Relaxed structures: Fr4ZnP2

In Fr4ZnP2, a fraction x of the P atoms was replaced by As. Every composition used one cell of 7 atoms with 2 of these sites, and the atoms and the lattice relaxed.

Fr4ZnP2 (R-3m), relaxed in HSE06 (our DFT code):
{"group": "R-3m", "cell": {"a": 6.302, "c": 27.922}, "sites": [["Fr", "6c", 0, 0, 0.2086], ["Fr", "6c", 0, 0, 0.3774], ["P", "6c", 0, 0, 0.0796], ["Zn", "3a", 0, 0, 0]]}

Fr4ZnP2 (R-3m), relaxed in optB86b-vdW (VASP):
{"group": "R-3m", "cell": {"a": 6.183, "c": 27.534}, "sites": [["Fr", "6c", 0, 0, 0.2095], ["Fr", "6c", 0, 0, 0.3756], ["P", "6c", 0, 0, 0.0806], ["Zn", "3a", 0, 0, 0]]}

Fr4ZnAsP (R3m), relaxed in PBEsol (our DFT code):
{"group": "R3m", "cell": {"a": 6.202, "c": 27.779}, "sites": [["As", "3a", 0, 0, 0.919], ["Fr", "3a", 0, 0, 0.2079], ["Fr", "3a", 0, 0, 0.3762], ["Fr", "3a", 0, 0, 0.6247], ["Fr", "3a", 0, 0, 0.7895], ["P", "3a", 0, 0, 0.0809], ["Zn", "3a", 0, 0, 0.0017]]}

Fr4ZnAsP (R3m), relaxed in r2SCAN (our DFT code):
{"group": "R3m", "cell": {"a": 6.344, "c": 28.193}, "sites": [["As", "3a", 0, 0, 0.9201], ["Fr", "3a", 0, 0, 0.2078], ["Fr", "3a", 0, 0, 0.3754], ["Fr", "3a", 0, 0, 0.6256], ["Fr", "3a", 0, 0, 0.7896], ["P", "3a", 0, 0, 0.0797], ["Zn", "3a", 0, 0, 0.0017]]}

Fr4ZnAsP (R3m), relaxed in optB86b-vdW (VASP):
{"group": "R3m", "cell": {"a": 6.234, "c": 27.959}, "sites": [["As", "3a", 0, 0, 0.0813], ["Fr", "3a", 0, 0, 0.2108], ["Fr", "3a", 0, 0, 0.3743], ["Fr", "3a", 0, 0, 0.6245], ["Fr", "3a", 0, 0, 0.7919], ["P", "3a", 0, 0, 0.9189], ["Zn", "3a", 0, 0, 0.9982]]}

Fr4ZnAs2 (R-3m), relaxed in PBEsol (our DFT code):
{"group": "R-3m", "cell": {"a": 6.247, "c": 28.197}, "sites": [["As", "6c", 0, 0, 0.0814], ["Fr", "6c", 0, 0, 0.2091], ["Fr", "6c", 0, 0, 0.3752], ["Zn", "3a", 0, 0, 0]]}

Fr4ZnAs2 (R-3m), relaxed in r2SCAN (our DFT code):
{"group": "R-3m", "cell": {"a": 6.386, "c": 28.636}, "sites": [["As", "6c", 0, 0, 0.0801], ["Fr", "6c", 0, 0, 0.209], ["Fr", "6c", 0, 0, 0.3743], ["Zn", "3a", 0, 0, 0]]}

Fr4ZnAs2 (R-3m), relaxed in optB86b-vdW (VASP):
{"group": "R-3m", "cell": {"a": 6.278, "c": 28.414}, "sites": [["As", "6c", 0, 0, 0.0817], ["Fr", "6c", 0, 0, 0.2092], ["Fr", "6c", 0, 0, 0.3744], ["Zn", "3a", 0, 0, 0]]}
